Relaxed surfaces of STeZn2 (I-42d)

Miller indices refer to the conventional cell with roughly a = 5.7 Å, c = 11.4 Å. A slab's termination, or an adsorbate's site, needn't be the most stable one. Unless it was free, the lattice is the bulk crystal's, which may come from another functional.

A (103) slab (16 S, 16 Te and 32 Zn atoms), relaxed in r2SCAN+rVV10 with the first 22 atoms held:
64
Lattice="10.6987 0 0 3.0617 11.0295 0 0 0 26.934" pbc="T T F"
S 8.377 0.645 11.487
S 9.907 6.159 11.487
Zn 10.606 1.268 11.883
Zn 12.137 6.783 11.883
S 3.027 5.099 12.279
S 4.558 10.614 12.279
Zn 3.601 0.485 12.804
Zn 5.132 6 12.804
Te 6.846 4.039 13.071
Te 8.377 9.554 13.071
Zn 9.2 5.113 13.467
Zn 10.731 10.628 13.467
Te 10.664 2.979 13.863
Te 12.195 8.494 13.863
Zn 2.445 3.776 14.13
Zn 3.976 9.291 14.13
S 3.784 1.919 14.655
S 5.315 7.434 14.655
Zn 6.014 2.543 15.051
Zn 7.544 8.058 15.051
S 7.603 0.859 15.447
S 9.133 6.374 15.447
Te 9.124 0.574 7.245
Te 10.351 5.564 7.215
Zn 9.359 3.106 7.622
Zn 1.995 6.088 8.24
Zn 0.74 0.737 8.322
S 3.772 4.678 8.253
S 5.366 10.187 8.307
S 9.178 9.322 9.025
S 7.557 3.836 9.145
Zn 5.75 5.287 9.113
Zn 7.393 10.684 9.147
Zn 11.179 10.392 9.477
Zn 9.593 4.906 9.632
Te 12.841 8.239 9.757
Te 11.398 2.789 9.93
Zn 3.103 3.805 10.292
Zn 4.545 9.258 10.277
Te 4.581 1.702 10.69
Te 6.145 7.239 10.706
Zn 8.679 8.102 10.899
Zn 7.072 2.493 10.98
Zn 9.681 1.752 15.947
Zn 11.182 7.42 16.041
Te 2.199 5.376 16.217
Te 3.78 10.823 16.253
Zn 4.57 6.375 16.642
Zn 3.11 0.741 16.657
Te 6.094 4.255 17.001
Te 7.712 9.667 17.183
Zn 8.723 5.135 17.291
Zn 10.249 10.654 17.465
S 9.911 3.167 17.774
Zn 1.492 3.488 17.776
Zn 2.97 8.953 17.829
S 11.425 8.711 17.92
S 2.875 1.962 18.64
Zn 5.033 2.515 18.622
S 4.451 7.466 18.668
Zn 6.693 7.749 18.686
Zn 8.015 3.483 19.322
Te 6.929 1.183 19.699
Te 8.438 6.095 19.71
